Relaxed point defects in Se3Bi3As (R3m)

Each is one defect in a periodic cell, named by the atoms that it adds and removes. Nearby atoms may have rearranged, and its site needn't be the most stable one. Unless it was free, the lattice is the bulk crystal's, which may come from another functional.

One Se vacancy (As7Bi21Se20, charge -2), relaxed in r2SCAN+rVV10:
48
Lattice="-8.3091 -7.1959 0 2.0773 -10.7938 0 -2.0773 1.1993 13.4576" pbc="T T T"
Bi 0.064 -9.519 1.846
Bi -2.13 -5.887 1.85
Bi -6.206 -13.24 1.853
Bi -2.085 -13.216 1.854
Bi -4.211 -9.469 1.936
Bi 0.093 -2.261 1.946
Bi -6.199 -7.59 3.275
Se -6.24 -15.58 3.367
Se -4.169 -11.992 3.426
Se -2.074 -8.309 3.411
Se 0.014 -4.762 3.411
Se -4.104 -4.705 3.401
Se -2.067 -1.101 3.422
Bi 0.001 -7.146 5.838
Bi -4.142 -14.382 5.928
Bi -2.102 -10.778 5.919
Bi -6.236 -10.668 5.933
Bi -4.217 -7.193 6.042
Bi -2.067 -3.563 5.954
Bi -8.24 -7.19 6.053
As -6.254 -13.133 7.296
As -0.037 -9.521 7.317
As -4.151 -9.583 7.434
As -2.06 -5.968 7.364
As -4.171 -2.362 7.385
As -8.306 -9.565 7.458
As -6.234 -5.906 7.505
Se -6.264 -15.58 9.952
Se -8.333 -12.016 9.971
Se -4.187 -12.013 9.959
Se -6.231 -8.365 9.993
Se -2.016 -8.384 9.961
Se -4.149 -4.779 9.984
Se -2.044 -1.208 9.952
Bi -8.305 -14.403 11.524
Bi -8.308 -7.186 11.515
Bi -6.229 -3.553 11.519
Bi -2.065 -3.562 11.488
Bi -6.2 -10.838 11.577
Bi -2.048 -10.708 11.553
Bi -4.228 -7.167 11.578
Se -4.117 -9.607 13.344
Se -6.209 -13.147 13.43
Se -8.306 -9.562 13.432
Se -0.043 -9.607 13.393
Se -6.212 -6.009 13.404
Se -2.062 -5.955 13.44
Se -4.222 -2.399 13.383

One As vacancy (As6Bi21Se21, charge +1), relaxed in r2SCAN+rVV10:
48
Lattice="-8.3091 -7.1959 0 2.0773 -10.7938 0 -2.0773 1.1993 13.4576" pbc="T T T"
Se -4.151 -14.368 0.023
Se -6.264 -10.766 0.018
Se -2.084 -10.818 0.032
Se -8.294 -7.219 0.002
Se -4.108 -7.162 0.019
Se 0.025 -7.193 0.007
Se -2.107 -3.581 0.049
Bi -6.226 -5.996 1.836
Bi -6.215 -13.171 1.858
Bi -2.082 -13.197 1.896
Bi -4.158 -9.589 1.852
Bi 0.007 -9.583 1.866
Bi -2.042 -5.981 1.891
Bi -0.026 -2.367 1.92
Se -6.214 -15.573 3.419
Se -4.162 -11.955 3.443
Se -6.251 -8.352 3.431
Se -2.074 -8.38 3.429
Se -4.133 -4.868 3.492
Se 0.099 -4.716 3.544
Se -2.157 -1.123 3.518
Bi -4.158 -14.376 6.021
Bi -6.28 -10.856 5.967
Bi -2.067 -10.769 6.037
Bi -8.277 -7.232 6.013
Bi -4.151 -7.236 5.974
Bi -0.021 -7.229 6.009
Bi -2.175 -3.634 6.026
As -6.256 -13.185 7.447
As -8.313 -9.665 7.361
As -0.005 -9.628 7.423
As -2.143 -6.055 7.426
As -6.187 -6.022 7.4
As -4.192 -2.367 7.468
Se -6.18 -8.406 9.932
Se -6.213 -15.601 9.975
Se -8.33 -12.004 9.97
Se -4.163 -11.965 9.958
Se -2.068 -8.414 9.978
Se -4.163 -4.817 9.99
Se -2.053 -1.2 9.987
Bi -8.303 -14.399 11.506
Bi -6.232 -10.774 11.462
Bi -2.073 -10.797 11.494
Bi -8.274 -7.183 11.501
Bi -4.138 -7.205 11.5
Bi -6.224 -3.596 11.497
Bi -2.064 -3.586 11.509

One As vacancy (As6Bi21Se21, charge -1), loosely relaxed in r2SCAN+rVV10:
48
Lattice="-8.3091 -7.1959 0 2.0773 -10.7938 0 -2.0773 1.1993 13.4576" pbc="T T T"
Se -4.168 -14.387 0.016
Se -2.053 -10.852 0.026
Se -6.253 -10.777 0.01
Se -8.273 -7.243 0
Se -4.073 -7.137 0.041
Se -2.097 -3.572 0.017
Bi -4.152 -9.602 1.837
Bi -6.209 -5.999 1.824
Bi -6.239 -13.169 1.875
Bi -2.076 -13.24 1.916
Bi 0.03 -9.608 1.861
Bi -2.001 -5.986 1.904
Bi -0.036 -2.353 1.93
Se -6.202 -15.574 3.398
Se -4.165 -11.986 3.418
Se -6.214 -8.37 3.407
Se -2.057 -8.389 3.402
Se -4.113 -4.928 3.516
Se -2.169 -1.131 3.529
Se 0.157 -4.676 3.633
Bi -6.377 -10.836 5.869
Bi -4.124 -7.256 5.921
Bi -4.17 -14.341 5.999
Bi -2.098 -10.734 6.027
Bi -0.059 -7.255 5.979
Bi -8.291 -7.179 5.961
Bi -2.253 -3.524 6.029
As -8.347 -9.611 7.345
As -6.315 -13.153 7.369
As -0.007 -9.628 7.442
As -6.169 -6.003 7.351
As -2.164 -6.007 7.367
As -4.268 -2.304 7.537
Se -6.191 -8.439 9.943
Se -6.181 -15.607 10.001
Se -8.323 -12.024 9.995
Se -4.16 -11.959 9.985
Se -2.073 -8.408 9.984
Se -4.15 -4.828 10.031
Se -2.037 -1.211 10.036
Bi -8.27 -14.413 11.493
Bi -6.234 -10.759 11.51
Bi -2.067 -10.813 11.515
Bi -8.261 -7.216 11.543
Bi -4.114 -7.234 11.526
Bi -6.203 -3.587 11.531
Bi -2.059 -3.626 11.545
Se -2.067 -6.023 13.439

One As vacancy (As6Bi21Se21, charge +2, atomic moments summing to 0.7 μB), relaxed in r2SCAN+rVV10:
48
Lattice="-8.3091 -7.1959 0 2.0773 -10.7938 0 -2.0773 1.1993 13.4576" pbc="T T T"
Se -4.149 -14.376 0.021
Se -6.249 -10.755 0.028
Se -2.073 -10.827 0.043
Se -8.295 -7.212 0.009
Se -4.099 -7.156 0.034
Se 0.022 -7.19 0.013
Se -2.096 -3.594 0.035
Bi -6.227 -5.992 1.843
Bi -6.212 -13.169 1.86
Bi -2.078 -13.193 1.898
Bi -4.153 -9.592 1.852
Bi 0.013 -9.581 1.869
Bi -2.053 -5.988 1.881
Bi -0.022 -2.365 1.906
Se -6.214 -15.565 3.426
Se -4.152 -11.969 3.446
Se -6.25 -8.367 3.42
Se -2.068 -8.372 3.434
Se -4.139 -4.877 3.5
Se 0.1 -4.71 3.549
Se -2.158 -1.123 3.522
Bi -6.33 -10.858 5.949
Bi -4.163 -14.372 6.016
Bi -0.038 -7.251 6.016
Bi -8.282 -7.228 5.998
Bi -4.164 -7.21 5.971
Bi -2.181 -3.617 6.025
Bi -2.08 -10.759 6.06
As -6.283 -13.175 7.409
As -8.334 -9.659 7.368
As 0.008 -9.644 7.439
As -2.153 -6.051 7.407
As -6.191 -6.012 7.391
As -4.204 -2.366 7.461
Se -6.18 -8.408 9.943
Se -6.206 -15.597 9.973
Se -8.314 -12.007 9.975
Se -4.154 -11.97 9.959
Se -2.069 -8.415 9.973
Se -4.142 -4.819 9.989
Se -2.046 -1.201 9.981
Bi -8.293 -14.404 11.503
Bi -6.222 -10.782 11.475
Bi -2.065 -10.799 11.498
Bi -8.276 -7.191 11.49
Bi -4.128 -7.205 11.503
Bi -6.216 -3.591 11.502
Bi -2.062 -3.595 11.513

One Bi vacancy (As7Bi20Se21, charge -3), relaxed in r2SCAN+rVV10:
48
Lattice="-8.3091 -7.1959 0 2.0773 -10.7938 0 -2.0773 1.1993 13.4576" pbc="T T T"
Se -4.154 -14.391 0.004
Se -8.297 -7.199 0.007
Se 0 -7.202 0.002
Bi -6.12 -13.109 1.899
Bi -2.146 -13.13 1.891
Bi -0.093 -9.536 1.893
Bi -6.207 -6.118 1.91
Bi -2.081 -6.09 1.886
Bi 0.088 -2.365 1.894
Se -6.223 -15.576 3.39
Se -4.122 -11.922 3.382
Se -6.207 -8.42 3.409
Se -2.085 -8.373 3.407
Se -4.143 -4.806 3.419
Se 0.036 -4.769 3.424
Se -2.089 -1.169 3.418
Bi -4.165 -14.389 5.976
Bi -6.212 -10.802 5.996
Bi -2.093 -10.792 6.003
Bi -8.315 -7.207 5.969
Bi -4.16 -7.203 5.995
Bi -0.009 -7.201 6.018
Bi -2.085 -3.603 6.02
As -8.308 -9.587 7.443
As -6.257 -5.995 7.437
As -6.219 -13.176 7.474
As -4.166 -9.57 7.471
As -0.023 -9.59 7.467
As -2.095 -5.983 7.477
As -4.18 -2.388 7.464
Se -6.231 -15.626 10.012
Se -8.298 -12.022 9.997
Se -4.168 -12.015 10.017
Se -6.233 -8.416 10.007
Se -2.083 -8.419 10.006
Se -4.174 -4.848 10.009
Se -2.06 -1.201 10.009
Bi -8.308 -14.405 11.508
Bi -6.215 -10.802 11.549
Bi -2.164 -10.795 11.6
Bi -8.312 -7.214 11.556
Bi -4.164 -7.203 11.552
Bi -6.195 -3.684 11.604
Bi -2.032 -3.543 11.569
Se -8.336 -9.607 13.427
Se -4.16 -9.6 13.447
Se -4.151 -2.403 13.433
Se -6.215 -6.007 13.453

One interstitial Se atom (As7Bi21Se22, charge -2), loosely relaxed in r2SCAN+rVV10:
50
Lattice="-8.3091 -7.1959 0 2.0773 -10.7938 0 -2.0773 1.1993 13.4576" pbc="T T T"
Se -6.229 -10.833 0.076
Se -1.947 -10.838 0.096
Se -0.034 -7.117 0.14
Se -4.129 -14.397 0.179
Se -4.191 -7.249 0.165
Se -8.048 -6.952 0.425
Se -2.185 -3.888 0.36
Bi -4.049 -9.681 1.844
Bi -6.237 -13.187 1.933
Bi 0.031 -9.56 1.903
Bi 0.062 -2.35 1.876
Bi -1.999 -13.213 1.969
Bi -2.133 -6.053 2.058
Bi -6.158 -5.958 2.116
Se -4.167 -12.041 3.519
Se -6.186 -8.459 3.511
Se 0.025 -4.749 3.504
Se -1.982 -1.153 3.487
Se -6.219 -15.532 3.596
Se -2.098 -8.595 3.605
Se -3.994 -4.673 3.724
Bi -2.045 -10.873 5.83
Bi -6.075 -10.932 5.851
Bi -0.064 -7.168 5.947
Bi -4.182 -14.472 6.042
Bi -8.183 -7.253 5.968
Bi -1.987 -3.597 5.954
Bi -4.123 -7.186 6.057
As -8.092 -9.674 7.321
As 0.014 -9.625 7.301
As -6.293 -13.233 7.42
As -4.08 -9.665 7.389
As -4.132 -2.456 7.407
As -6.223 -6.032 7.543
As -2.06 -5.931 7.486
Bi -1.861 -10.857 9.381
Se -1.407 -1.613 9.383
Se -4.419 -12.213 10.009
Se -2.087 -8.008 9.982
Se -6.338 -15.619 10.128
Se -6.173 -8.406 10.149
Se -4.249 -4.771 10.129
Se -8.33 -11.98 10.235
Bi -8.66 -7.263 11.478
Bi -2.234 -3.261 11.498
Bi -6.176 -10.785 11.619
Bi -8.381 -14.326 11.686
Bi -4.17 -7.186 11.656
Bi -6.313 -3.63 11.666
Se -3.241 -0.481 11.959

One interstitial As atom (As8Bi21Se21, charge +1), loosely relaxed in r2SCAN+rVV10:
50
Lattice="-8.3091 -7.1959 0 2.0773 -10.7938 0 -2.0773 1.1993 13.4576" pbc="T T T"
Se -4.149 -14.459 0.038
Se 0.01 -7.166 0.045
Se -0.015 -0.06 0.043
Se -6.158 -10.827 0.074
Se -2.047 -10.775 0.063
Se -4.144 -7.222 0.073
Se -2.08 -3.612 0.071
Bi -2.091 -13.185 1.841
Bi -6.151 -13.229 1.872
Bi 0.006 -9.557 1.892
Bi -6.288 -6.061 1.859
Bi -2.059 -6.028 1.866
Bi 0.034 -2.424 1.874
Bi -4.14 -9.604 1.983
Se 0.064 -4.861 3.425
Se -4.238 -4.829 3.366
Se -2.086 -1.173 3.385
Se -6.199 -15.579 3.527
Se -4.151 -11.975 3.541
Se -6.246 -8.414 3.512
Se -2.034 -8.387 3.515
Bi -2.141 -3.665 5.312
Bi -4.322 -14.553 5.991
Bi -6.027 -10.907 6.004
Bi -2.055 -10.616 6.012
Bi -8.46 -7.043 5.979
Bi -4.272 -7.204 6.054
Bi 0.055 -7.134 6.085
As -8.479 -9.675 6.946
As -4.04 -2.451 7.039
As -2.156 -5.723 7.222
As -6.356 -6.057 7.521
As -6.176 -13.199 7.556
As -4.14 -9.561 7.562
As -0.043 -9.495 7.579
As -2.071 -3.18 8.398
Se -4.114 -12.064 9.993
Se -6.245 -8.45 10.049
Se -2.08 -8.408 10.048
Se -6.218 -15.647 10.062
Se -8.278 -12.05 10.101
Se -4.143 -4.83 10.095
Se -2.032 -1.132 10.176
Bi -6.186 -10.845 11.541
Bi -8.271 -14.464 11.564
Bi -2.145 -10.773 11.593
Bi -8.219 -7.189 11.638
Bi -4.157 -7.22 11.569
Bi -6.213 -3.613 11.556
Bi -2.043 -3.614 11.666

One interstitial As atom (As8Bi21Se21, charge +3), loosely relaxed in r2SCAN+rVV10:
50
Lattice="-8.3091 -7.1959 0 2.0773 -10.7938 0 -2.0773 1.1993 13.4576" pbc="T T T"
Se -8.27 -7.171 0.043
Se -4.129 -7.196 0.009
Se -2.021 -3.608 0.005
Se -4.073 -14.372 0.062
Se -1.971 -10.751 0.087
Se -6.194 -10.749 0.077
Se 0.068 -7.174 0.05
Bi -2.063 -6.014 1.812
Bi 0.015 -2.348 1.838
Bi -6.179 -13.192 1.86
Bi -1.954 -13.178 1.869
Bi -4.093 -9.565 1.868
Bi -6.186 -5.93 1.879
Bi 0.065 -9.544 1.966
Se -4.054 -11.98 3.411
Se -6.218 -8.318 3.39
Se -0.018 -4.809 3.364
Se -6.154 -15.556 3.526
Se -2.031 -8.338 3.494
Se -4.084 -4.77 3.493
Se -2.035 -1.132 3.513
Bi -6.265 -10.763 5.284
Bi -0.151 -7.228 5.946
Bi -4 -14.311 5.96
Bi -1.944 -10.886 5.987
Bi -4.271 -7.052 5.976
Bi -8.26 -7.015 5.98
Bi -2.088 -3.715 5.988
As -6.262 -12.976 7.03
As -4.318 -9.671 7.04
As -8.153 -9.62 7.125
As 0.01 -9.54 7.489
As -2.153 -6.044 7.489
As -6.253 -5.83 7.505
As -4.044 -2.396 7.51
As -6.218 -10.789 8.35
Se -6.184 -15.588 9.986
Se -2.021 -8.381 10.002
Se -4.099 -4.797 10.003
Se -2.013 -1.211 9.96
Se -4.133 -11.972 10.103
Se -8.193 -11.948 10.132
Se -6.12 -8.402 10.137
Bi -8.242 -14.41 11.529
Bi -1.981 -10.758 11.496
Bi -8.282 -7.175 11.515
Bi -6.172 -3.628 11.528
Bi -2.055 -3.557 11.523
Bi -4.046 -7.142 11.582
Bi -6.139 -10.754 11.786

One interstitial As atom (As8Bi21Se21, charge -1), loosely relaxed in r2SCAN+rVV10:
50
Lattice="-8.3091 -7.1959 0 2.0773 -10.7938 0 -2.0773 1.1993 13.4576" pbc="T T T"
Bi -6.357 -6.039 1.682
Bi -0.016 -2.392 1.69
Bi -6.161 -13.162 1.756
Bi -2.031 -13.04 1.769
Bi -4.151 -9.542 1.798
Bi -0.068 -9.459 1.757
Bi -1.994 -5.854 1.859
Se -6.325 -15.56 3.298
Se -6.336 -8.481 3.266
Se 0.176 -4.75 3.335
Se -1.999 -1.033 3.304
Se -4.107 -11.978 3.389
Se -2.093 -8.299 3.41
As -3.244 -4.09 3.619
Se -4.99 -5.614 4.003
Bi -1.993 -10.835 6.11
Bi -8.137 -7.16 6.139
Bi 0.079 -7.18 6.114
Bi -4.084 -14.376 6.227
Bi -6.113 -10.797 6.2
Bi -1.907 -3.611 6.341
Bi -4.041 -7.313 6.37
As 0.092 -9.59 7.512
As -6.221 -13.171 7.649
As -4.066 -2.367 7.648
As -4.024 -9.752 7.734
As -8.098 -9.472 7.679
As -1.942 -6.054 7.719
As -6.152 -5.965 7.719
Se -6.22 -15.579 9.919
Se -8.262 -11.983 9.9
Se -4.136 -12.014 9.87
Se -6.224 -8.396 9.914
Se -2.059 -8.363 9.933
Se -4.106 -4.77 9.901
Se -2.05 -1.128 9.912
Bi -8.305 -14.329 11.434
Bi -6.196 -10.778 11.421
Bi -2.083 -10.768 11.398
Bi -8.277 -7.147 11.443
Bi -6.203 -3.581 11.412
Bi -2.067 -3.548 11.413
Bi -4.146 -7.157 11.465
Se -0.078 -9.613 13.335
Se -4.191 -9.489 13.282
Se -2.007 -5.895 13.337
Se -4.157 -2.401 13.31
Se -6.152 -13.207 13.39
Se -8.253 -9.56 13.379
Se -6.193 -5.952 13.456

One interstitial As atom (As8Bi21Se21, charge -3), relaxed in r2SCAN+rVV10:
50
Lattice="-8.3091 -7.1959 0 2.0773 -10.7938 0 -2.0773 1.1993 13.4576" pbc="T T T"
Se -6.192 -10.865 0.065
Se -1.918 -10.848 0.102
Se -4.129 -14.387 0.202
Se -4.19 -7.261 0.197
Se -0.049 -7.116 0.167
Se -8.059 -6.887 0.418
Se -2.256 -3.911 0.362
Bi -4.065 -9.698 1.823
Bi 0.03 -2.33 1.775
Bi -6.252 -13.181 1.927
Bi 0.014 -9.53 1.904
Bi -2.015 -13.207 1.986
Bi -2.137 -6.066 2.077
Bi -6.16 -5.949 2.131
Se -4.186 -12.045 3.536
Se -6.214 -8.487 3.461
Se 0.015 -4.7 3.468
Se -1.961 -1.164 3.457
Se -6.224 -15.534 3.613
Se -2.116 -8.609 3.616
Se -3.997 -4.679 3.749
Bi -2.019 -10.886 5.837
Bi -6.06 -10.924 5.856
Bi -0.043 -7.167 5.944
Bi -4.155 -14.474 6.049
Bi -8.173 -7.252 5.956
Bi -1.98 -3.598 5.951
Bi -4.12 -7.203 6.062
As -8.088 -9.667 7.326
As 0.032 -9.626 7.301
As -6.27 -13.23 7.418
As -4.047 -9.688 7.394
As -4.115 -2.457 7.42
As -6.219 -6.041 7.546
As -2.057 -5.935 7.48
Se -1.391 -1.613 9.362
Bi -1.822 -10.863 9.495
Se -4.358 -12.255 10.006
Se -2.073 -7.99 10.004
Se -6.398 -15.612 10.127
Se -6.086 -8.455 10.092
Se -4.299 -4.777 10.129
Se -8.244 -11.972 10.173
Bi -8.789 -7.242 11.514
Bi -2.32 -3.166 11.495
Bi -6.148 -10.787 11.558
Bi -4.184 -7.201 11.636
Bi -8.374 -14.247 11.662
Bi -6.357 -3.672 11.661
As -3.211 -0.523 12.079

One interstitial Bi atom (As7Bi22Se21, charge +3), relaxed in r2SCAN+rVV10:
50
Lattice="-8.3091 -7.1959 0 2.0773 -10.7938 0 -2.0773 1.1993 13.4576" pbc="T T T"
Se -2.096 -10.839 0.148
Se -4.179 -14.361 0.207
Se -6.236 -10.806 0.197
Se -8.267 -7.191 0.189
Se -4.12 -7.215 0.203
Se 0.001 -7.219 0.151
Se -2 -3.57 0.227
Bi -0.018 -9.634 1.937
Bi -6.261 -13.185 2.002
Bi -2.061 -13.194 2.021
Bi -4.145 -9.573 2.022
Bi -6.22 -6.007 2.007
Bi -1.998 -6.003 2.011
Bi 0.029 -2.362 2.097
Se -6.296 -15.635 3.506
Se -4.175 -11.942 3.533
Se -4.091 -4.815 3.549
Se -6.194 -8.363 3.631
Se -2.044 -8.395 3.572
Se 0.014 -4.759 3.628
Se -2.086 -1.181 3.602
Bi -4.218 -14.406 5.423
Bi -8.519 -7.27 6.027
Bi -6.23 -10.601 6.064
Bi -2.195 -10.618 6.062
Bi -0.12 -7.324 6.082
Bi -4.042 -7.206 6.068
Bi -1.949 -3.729 6.058
As -6.226 -13.18 7.134
As -6.305 -5.933 7.096
As -4.234 -2.425 7.058
As -8.35 -9.57 7.594
As -0.084 -9.641 7.613
As -4.211 -9.498 7.644
As -2.057 -6.006 7.632
Bi -6.242 -3.58 8.628
Se -8.297 -12.025 10.081
Se -6.235 -8.417 10.119
Se -2.066 -8.419 10.134
Se -2.062 -1.213 10.123
Se -4.143 -4.83 10.349
Se -6.212 -15.597 10.377
Se -4.088 -11.972 10.374
Bi -1.994 -3.568 11.648
Bi -8.374 -14.345 11.685
Bi -6.285 -10.784 11.673
Bi -1.964 -10.745 11.738
Bi -8.291 -7.283 11.693
Bi -4.145 -7.309 11.694
Bi -6.189 -3.585 12.084

Se in place of one As atom (As6Bi21Se22, charge +1), relaxed in r2SCAN+rVV10:
49
Lattice="-8.3091 -7.1959 0 2.0773 -10.7938 0 -2.0773 1.1993 13.4576" pbc="T T T"
Se -4.15 -14.4 0.017
Se -6.24 -10.79 0.012
Se -2.075 -10.815 0.019
Se -8.305 -7.211 0.007
Se -4.14 -7.193 0.013
Se 0.008 -7.199 0.011
Se -2.077 -3.609 0.019
Bi -6.222 -13.199 1.857
Bi -2.071 -13.183 1.863
Bi -4.15 -9.599 1.851
Bi 0.009 -9.583 1.855
Bi -6.235 -6.002 1.857
Bi -2.082 -6.005 1.86
Bi 0.009 -2.402 1.856
Se -6.222 -15.577 3.427
Se -4.145 -11.979 3.431
Se -6.231 -8.388 3.426
Se -2.07 -8.386 3.428
Se 0.021 -4.777 3.446
Se -2.079 -1.17 3.449
Se -4.151 -4.808 3.452
Bi -4.157 -14.364 6.047
Bi -6.32 -10.848 5.95
Bi -1.979 -10.836 5.983
Bi -8.292 -7.19 6.048
Bi -0.003 -7.211 6.049
Bi -4.161 -7.089 5.961
Bi -2.085 -3.596 6.04
Se -4.169 -9.581 7.3
As -6.255 -13.159 7.491
As -8.304 -9.593 7.477
As 0.006 -9.594 7.51
As -6.21 -5.962 7.492
As -2.099 -5.989 7.48
As -4.155 -2.367 7.496
Se -6.228 -15.61 9.984
Se -8.322 -12.015 9.983
Se -4.166 -12.005 9.983
Se -6.223 -8.43 9.982
Se -2.081 -8.421 9.985
Se -4.163 -4.83 9.974
Se -2.081 -1.218 9.975
Bi -8.314 -14.401 11.503
Bi -6.241 -10.807 11.505
Bi -2.074 -10.803 11.503
Bi -8.304 -7.211 11.49
Bi -4.154 -7.201 11.503
Bi -6.231 -3.601 11.501
Bi -2.088 -3.604 11.492

Se in place of one Bi atom (As7Bi20Se22, charge +1), loosely relaxed in r2SCAN+rVV10:
49
Lattice="-8.3091 -7.1959 0 2.0773 -10.7938 0 -2.0773 1.1993 13.4576" pbc="T T T"
Bi -6.227 -13.219 1.849
Bi -2.06 -13.18 1.84
Bi -0.006 -9.597 1.829
Bi -6.232 -5.995 1.843
Bi -2.07 -5.994 1.834
Bi 0 -2.401 1.831
Bi -4.176 -9.582 1.864
Se -6.232 -15.609 3.414
Se -4.154 -11.986 3.429
Se -6.258 -8.361 3.422
Se -2.077 -8.381 3.408
Se -4.134 -4.777 3.407
Se 0.007 -4.784 3.408
Se -2.063 -1.18 3.399
Bi -4.206 -14.435 6.04
Bi -2.013 -10.842 6.024
Bi -6.216 -10.724 6.038
Bi 0.037 -7.23 6.039
Bi -2.039 -3.554 6.037
Bi -4.174 -7.191 6.06
Se -8.268 -7.191 6.465
As -6.247 -13.132 7.473
As -4.088 -9.59 7.474
As -2.05 -5.964 7.472
As -4.186 -2.436 7.463
As 0.085 -9.641 7.574
As -8.286 -9.463 7.592
As -6.303 -6.027 7.616
Se -8.314 -11.974 9.919
Se -2.062 -8.426 9.929
Se -4.185 -4.833 9.931
Se -6.239 -15.609 9.962
Se -4.164 -12.015 9.952
Se -6.226 -8.419 9.966
Se -2.09 -1.217 9.962
Bi -8.314 -14.391 11.465
Bi -6.234 -10.807 11.482
Bi -2.096 -10.794 11.476
Bi -8.312 -7.206 11.492
Bi -4.155 -7.2 11.478
Bi -6.234 -3.598 11.479
Bi -2.08 -3.606 11.464
Se -8.305 -16.774 13.42
Se -6.235 -13.198 13.426
Se -8.32 -9.609 13.429
Se -4.162 -9.586 13.437
Se -6.222 -6.014 13.432
Se -2.072 -5.999 13.428
Se -4.158 -2.403 13.433

Bi in place of one Se atom (As7Bi22Se20, charge -1), relaxed in r2SCAN+rVV10:
49
Lattice="-8.3091 -7.1959 0 2.0773 -10.7938 0 -2.0773 1.1993 13.4576" pbc="T T T"
Se -6.221 -10.797 0.042
Se -2.08 -10.794 0.025
Se -4.17 -7.205 0.043
Se -2.078 -3.603 0.002
Se -4.143 -14.488 0.085
Se 2.028 -10.766 0.091
Se 0.05 -7.155 0.081
Bi -6.237 -13.204 1.855
Bi -2.08 -13.175 1.859
Bi -4.148 -9.59 1.872
Bi 0.009 -9.594 1.858
Bi -6.235 -5.987 1.875
Bi -2.085 -6.011 1.872
Bi 0.029 -2.403 1.865
Se 0.005 -4.791 3.437
Se -2.074 -1.189 3.433
Se -6.24 -15.572 3.465
Se -4.103 -11.964 3.451
Se -6.228 -8.43 3.458
Se -2.09 -8.351 3.455
Se -4.136 -4.768 3.457
Bi -4.152 -14.343 6.01
Bi -6.2 -10.805 5.995
Bi -2.013 -10.804 6.01
Bi -8.304 -7.17 5.978
Bi -4.135 -7.196 6.007
Bi 0.005 -7.18 6.048
Bi -2.096 -3.636 5.99
As -8.313 -9.579 7.4
As -4.112 -9.6 7.435
As -6.233 -5.952 7.427
As -6.224 -13.16 7.492
As 0.027 -9.578 7.483
As -2.094 -5.981 7.493
As -4.134 -2.387 7.463
Bi -6.263 -8.431 9.522
Se -6.267 -15.602 10
Se -8.336 -12.044 9.998
Se -4.133 -12.035 10.004
Se -2.063 -8.42 9.997
Se -4.152 -4.781 10.005
Se -2.112 -1.225 10.01
Bi -6.24 -10.79 11.427
Bi -8.306 -7.222 11.448
Bi -4.189 -7.214 11.419
Bi -8.32 -14.407 11.547
Bi -2.093 -10.796 11.548
Bi -6.248 -3.617 11.541
Bi -2.077 -3.599 11.544

As in place of one Se atom (As17Bi48Se47, charge -1), relaxed in r2SCAN+rVV10:
112
Lattice="0 -9.5945 13.4576 -8.3091 4.7973 13.4576 -8.3091 -4.7973 -13.4576" pbc="T T T"
Bi -8.304 -4.803 -7.397
As -8.305 -7.201 -5.923
As -10.383 -3.601 -5.924
As -6.228 -3.602 -5.923
Se -8.306 -9.586 -3.524
Se -10.387 -5.992 -3.536
Se -6.225 -5.993 -3.535
Se -12.458 -2.397 -3.525
Se -8.306 -2.387 -3.535
Se -4.155 -2.397 -3.525
Bi -8.307 -11.99 -1.984
Bi -10.404 -8.391 -1.982
Bi -6.21 -8.392 -1.983
Bi -12.472 -4.81 -1.983
Bi -8.308 -4.794 -1.985
Bi -4.145 -4.81 -1.984
Bi -14.538 -1.198 -1.984
Bi -10.376 -1.18 -1.985
Bi -6.239 -1.178 -1.985
Bi -2.078 -1.196 -1.984
Se -12.432 -7.185 0.017
Se -8.306 -7.198 -0.011
Se -4.181 -7.185 0.018
Se -10.385 -3.602 -0.011
Se -6.227 -3.601 -0.011
Se -12.462 -0.004 -0.013
Se -8.307 -0.028 0.013
Bi -8.307 -9.591 1.86
Bi -10.389 -6.004 1.853
Bi -6.228 -6.004 1.853
Bi -12.456 -2.411 1.86
Bi -8.309 -2.4 1.852
Bi -4.164 -2.409 1.863
Se -8.307 -12.001 3.451
Se -10.384 -8.41 3.457
Se -6.232 -8.409 3.458
Se -12.47 -4.805 3.458
Se -8.309 -4.801 3.468
Se -4.149 -4.804 3.459
Se -14.541 -1.21 3.454
Se -10.391 -1.208 3.459
Se -6.229 -1.205 3.459
Se -2.076 -1.208 3.452
Bi -10.381 -10.8 6.056
Bi -6.224 -10.801 6.057
Bi -12.455 -7.199 6.054
Bi -8.302 -7.196 6.058
Bi -4.15 -7.199 6.055
Bi -14.538 -3.602 6.055
Bi -10.378 -3.6 6.057
Bi -6.231 -3.602 6.058
Bi -2.069 -3.603 6.057
Bi -12.46 -0.006 6.06
Bi -8.304 -0.003 6.057
Bi -4.148 -0.005 6.059
As -12.463 -9.598 7.525
As -8.303 -9.598 7.529
As -4.147 -9.597 7.528
As -14.541 -6.005 7.525
As -10.377 -5.996 7.54
As -6.231 -5.996 7.541
As -2.069 -6.004 7.525
As -12.461 -2.405 7.532
As -8.306 -2.408 7.546
As -4.151 -2.405 7.53
As -10.383 1.2 7.529
As -6.228 1.2 7.528
As -8.306 -4.787 9.709
Se -14.536 -8.391 9.924
Se -10.395 -8.387 9.898
Se -6.213 -8.385 9.899
Se -2.075 -8.389 9.924
Se -12.462 -4.803 9.9
Se -4.149 -4.801 9.901
Se -10.375 -1.187 9.9
Se -6.239 -1.186 9.9
Se -8.307 2.403 9.922
Bi -8.307 -7.09 11.345
Bi -10.296 -3.644 11.349
Bi -6.319 -3.642 11.35
Bi -12.451 -7.187 11.463
Bi -4.161 -7.184 11.465
Bi -8.31 -0.006 11.464
Se -4.151 -9.596 13.445
Se -14.538 -6 13.445
Se -10.381 -6.001 13.448
Se -6.231 -6.003 13.448
Se -2.072 -6 13.446
Se -8.308 -2.404 13.447
Se -10.386 1.196 13.446
Se -6.23 1.195 13.445
Se -8.306 4.793 13.45
Bi -14.534 -8.399 15.312
Bi -10.376 -8.402 15.294
Bi -6.243 -8.401 15.294
Bi -2.082 -8.398 15.312
Bi -12.458 -4.797 15.293
Bi -8.308 -4.803 15.299
Bi -4.159 -4.796 15.294
Bi -10.39 -1.216 15.293
Bi -6.227 -1.216 15.293
Bi -8.309 2.386 15.312
Se -12.461 -7.204 16.901
Se -8.309 -7.208 16.908
Se -4.156 -7.203 16.901
Se -10.389 -3.607 16.908
Se -6.228 -3.608 16.908
Se -8.308 -0.014 16.9
Bi -10.381 -6 19.508
Bi -6.228 -5.999 19.507
Bi -8.304 -2.405 19.506
As -8.305 -4.801 20.984
